Relaxed structures: P-4m2 CdZnTe2(112) [zincblende (110)] on Immm Rb2PtS2(011)

2 cells of CdZnTe2(112) on 5 of Rb2PtS2(011), with [02-1] along [51-1]; the film is strained by +1.8% and −2.7% in the plane and +0.9% along its normal. The learned potential PET-MAD placed the film on the substrate, for up to three pairs of terminations. DFT then relaxed up to 6 Å on each side of the interface, with the rest of the substrate held and the rest of the film rigid, and the same atoms of each slab alone.

The interface (20 Cd, 20 Pt, 40 Rb, 40 S, 40 Te and 20 Zn atoms), relaxed in r2SCAN+rVV10:
180
Lattice="-9.1037 -6.0955 0 9.1037 -6.0955 0 0 0 57.6" pbc="T T F"
Rb -0.003 -10.524 6.783
Rb -5.465 -4.429 6.783
Rb -1.823 -4.429 6.783
Rb 1.818 -4.429 6.783
Rb 5.46 -4.429 6.783
S -5.467 -7.806 7.288
S -1.826 -7.806 7.288
S 1.816 -7.806 7.288
S 5.457 -7.806 7.288
S -0.005 -1.711 7.288
Pt -7.289 -6.911 8.52
Pt -3.648 -6.911 8.52
Pt -0.006 -6.911 8.52
Pt 3.635 -6.911 8.52
Pt 7.277 -6.911 8.52
S -0.006 -12.067 9.728
S -5.468 -5.971 9.728
S -1.827 -5.971 9.728
S 1.815 -5.971 9.728
S 5.456 -5.971 9.728
Rb -1.824 -9.305 10.346
Rb 1.817 -9.305 10.346
Rb -3.645 -3.21 10.346
Rb -0.004 -3.21 10.346
Rb 3.638 -3.21 10.346
Rb -7.283 -6.228 12.549
Rb -3.642 -6.228 12.549
Rb 0 -6.228 12.549
Rb 3.642 -6.228 12.549
Rb 7.283 -6.228 12.549
S -3.641 -9.562 13.12
S 0 -9.562 13.12
S 3.642 -9.562 13.12
S -1.821 -3.466 13.12
S 1.821 -3.466 13.12
Pt -1.821 -8.652 14.347
Pt 1.821 -8.652 14.347
Pt -3.642 -2.557 14.347
Pt 0 -2.557 14.347
Pt 3.642 -2.557 14.347
S -3.642 -7.743 15.573
S 0 -7.743 15.573
S 3.642 -7.743 15.573
S -1.821 -1.647 15.573
S 1.821 -1.647 15.573
Rb 0 -11.077 16.145
Rb -5.462 -4.981 16.145
Rb -1.821 -4.981 16.145
Rb 1.821 -4.981 16.145
Rb 5.462 -4.981 16.145
Rb -5.462 -7.997 18.382
Rb -1.821 -7.997 18.382
Rb 1.821 -7.997 18.382
Rb 5.462 -7.997 18.382
Rb 0 -1.902 18.382
S -7.283 -5.236 18.953
S -3.642 -5.236 18.953
S 0 -5.236 18.953
S 3.641 -5.236 18.953
S 7.283 -5.236 18.953
Pt 0 -10.422 20.18
Pt -5.462 -4.326 20.18
Pt -1.821 -4.326 20.18
Pt 1.821 -4.326 20.18
Pt 5.462 -4.326 20.18
S -1.821 -9.512 21.406
S 1.821 -9.512 21.406
S -3.642 -3.417 21.406
S 0 -3.417 21.406
S 3.642 -3.417 21.406
Rb -7.283 -6.75 21.977
Rb -3.642 -6.751 21.977
Rb 0 -6.751 21.977
Rb 3.642 -6.75 21.977
Rb 7.283 -6.75 21.977
Rb 0.04 -9.761 24.207
Rb 3.608 -9.756 24.198
Rb -1.883 -3.701 24.223
Rb 1.823 -3.731 24.188
Rb 5.521 -3.705 24.219
S -5.404 -7.042 24.638
S -0.056 -0.94 24.632
S -1.707 -6.976 24.827
S 5.347 -6.973 24.848
S 1.827 -6.951 25.015
Pt -7.28 -6.152 25.825
Pt -3.645 -6.147 25.966
Pt 7.292 -6.145 25.972
Pt 3.647 -6.151 26.286
Pt -0.004 -6.149 26.268
S 0.044 -11.364 27.094
S -5.496 -5.249 27.067
S -1.939 -5.293 27.392
S 5.596 -5.296 27.402
Rb 0.059 -2.632 27.428
Rb 3.589 -2.643 27.476
S 1.804 -5.369 27.641
Rb -1.872 -8.7 27.674
Rb -3.579 -2.597 27.738
Rb 1.838 -8.848 27.973
Cd -2.522 -5.778 30.066
Zn 1.753 -5.837 30.093
Cd 6.258 -5.775 30.095
Te -5.047 -7.04 30.321
Te -0.31 -7.422 30.415
Te 3.927 -7.244 30.384
Te -0.46 -1.176 30.387
Zn -7.356 -6.037 30.886
Te 1.728 -4.132 32.227
Te -2.633 -10.296 32.495
Cd -4.972 -8.746 32.522
Te -2.585 -4.227 32.489
Te 1.723 -10.184 32.561
Zn -0.473 -2.648 32.552
Cd 4.187 -8.79 32.664
Zn -0.513 -8.722 32.655
Cd 1.883 -5.61 34.643
Te -0.49 -7.15 34.737
Zn -2.697 -5.689 34.731
Zn 6.414 -5.684 34.724
Te -0.519 -1.124 34.697
Cd -7.23 -5.765 34.813
Te -4.854 -7.239 34.875
Te 4.226 -7.173 34.914
Te -2.754 -10.27 36.923
Te -2.754 -4.175 36.923
Zn -4.937 -8.76 37.016
Cd -0.381 -8.76 37.013
Zn 4.167 -8.76 37.016
Cd -0.381 -2.665 37.013
Te 1.989 -10.277 37.109
Te 1.989 -4.181 37.109
Te -4.989 -7.223 39.179
Te 4.115 -7.223 39.179
Zn -7.171 -5.713 39.272
Cd -2.615 -5.713 39.269
Zn 1.932 -5.713 39.272
Cd 6.488 -5.713 39.269
Te -0.245 -7.229 39.365
Te -0.245 -1.133 39.365
Te 1.88 -10.27 41.434
Te 1.88 -4.175 41.434
Cd -4.85 -8.76 41.525
Zn -0.302 -8.76 41.527
Cd 4.254 -8.76 41.525
Zn -0.302 -2.665 41.527
Te -2.48 -10.277 41.621
Te -2.48 -4.181 41.621
Te -0.354 -7.223 43.69
Te -0.354 -1.127 43.69
Cd -7.085 -5.713 43.78
Zn -2.537 -5.713 43.783
Cd 2.019 -5.713 43.78
Zn 6.567 -5.713 43.783
Te -4.715 -7.229 43.876
Te 4.389 -7.229 43.876
Te -2.589 -10.27 45.946
Te -2.589 -4.175 45.946
Zn -4.771 -8.76 46.039
Cd -0.215 -8.76 46.036
Zn 4.332 -8.76 46.039
Cd -0.215 -2.665 46.036
Te 2.153 -10.278 46.15
Te 2.153 -4.182 46.15
Te -4.82 -7.186 48.165
Te 4.284 -7.186 48.165
Te -0.093 -7.193 48.348
Te -0.093 -1.097 48.348
Zn -7.003 -5.681 48.358
Zn 2.101 -5.681 48.358
Cd -2.457 -5.636 48.384
Cd 6.647 -5.636 48.384
Zn -0.125 -9.199 49.981
Cd 4.382 -9.228 50.028
Zn -0.125 -3.104 49.981
Cd 4.382 -3.132 50.028
Te 2.003 -10.521 50.663
Te 2.003 -4.426 50.663
Te -2.301 -10.331 50.824
Te -2.301 -4.235 50.824

The strained slab of P-4m2 CdZnTe2(112) [zincblende (110)] alone (20 Cd, 40 Te and 20 Zn atoms), relaxed in r2SCAN+rVV10:
80
Lattice="-9.1037 -6.0955 0 9.1037 -6.0955 0 0 0 34.56" pbc="T T F"
Te -5.138 -7.299 6.859
Te 3.963 -7.302 6.856
Te -0.338 -7.514 7.022
Te -0.342 -1.416 7.024
Zn -7.322 -6.186 7.716
Cd -2.713 -6.216 7.663
Zn 1.783 -6.186 7.714
Cd 6.388 -6.216 7.663
Zn -0.438 -8.76 9.332
Cd -4.989 -8.739 9.264
Cd 4.113 -8.739 9.264
Zn -0.439 -2.665 9.332
Te 1.748 -10.281 9.361
Te 1.749 -4.185 9.362
Te -2.623 -10.265 9.526
Te -2.624 -4.17 9.525
Te -0.494 -7.241 11.531
Te -0.494 -1.145 11.531
Te -4.845 -7.268 11.703
Te 4.258 -7.269 11.703
Cd -7.21 -5.755 11.688
Cd 1.894 -5.755 11.689
Zn -2.68 -5.726 11.675
Zn 6.423 -5.726 11.675
Te -2.732 -10.271 13.803
Te -2.732 -4.176 13.803
Zn -4.914 -8.761 13.896
Cd -0.358 -8.761 13.893
Zn 4.189 -8.761 13.896
Cd -0.358 -2.666 13.893
Te 2.012 -10.278 13.989
Te 2.012 -4.182 13.989
Te -4.966 -7.224 16.059
Te 4.138 -7.224 16.059
Cd -2.593 -5.714 16.149
Cd 6.511 -5.714 16.149
Te -0.223 -7.23 16.245
Zn -7.149 -5.714 16.152
Zn 1.955 -5.714 16.152
Te -0.223 -1.134 16.245
Te 1.903 -10.271 18.315
Te 1.903 -4.176 18.315
Cd -4.827 -8.761 18.405
Zn -0.28 -8.761 18.407
Cd 4.276 -8.761 18.405
Zn -0.28 -2.666 18.407
Te -2.457 -10.278 18.501
Te -2.457 -4.182 18.501
Te -0.332 -7.224 20.57
Te -0.332 -1.128 20.57
Cd -7.062 -5.714 20.66
Zn -2.514 -5.714 20.663
Cd 2.042 -5.714 20.66
Zn 6.589 -5.714 20.663
Te -4.692 -7.23 20.757
Te 4.412 -7.23 20.757
Te -2.566 -10.271 22.826
Te -2.566 -4.176 22.826
Zn -4.749 -8.761 22.919
Cd -0.193 -8.761 22.916
Zn 4.355 -8.761 22.919
Cd -0.193 -2.666 22.916
Te 2.175 -10.279 23.03
Te 2.175 -4.184 23.03
Te -4.797 -7.187 25.045
Te 4.307 -7.187 25.045
Te -0.07 -7.194 25.228
Zn -6.98 -5.682 25.238
Zn 2.124 -5.683 25.238
Te -0.07 -1.098 25.228
Cd -2.434 -5.637 25.264
Cd 6.669 -5.637 25.264
Zn -0.102 -9.2 26.861
Cd 4.404 -9.229 26.908
Zn -0.102 -3.105 26.861
Cd 4.404 -3.133 26.908
Te 2.026 -10.522 27.543
Te 2.026 -4.427 27.543
Te -2.279 -10.332 27.704
Te -2.279 -4.236 27.704
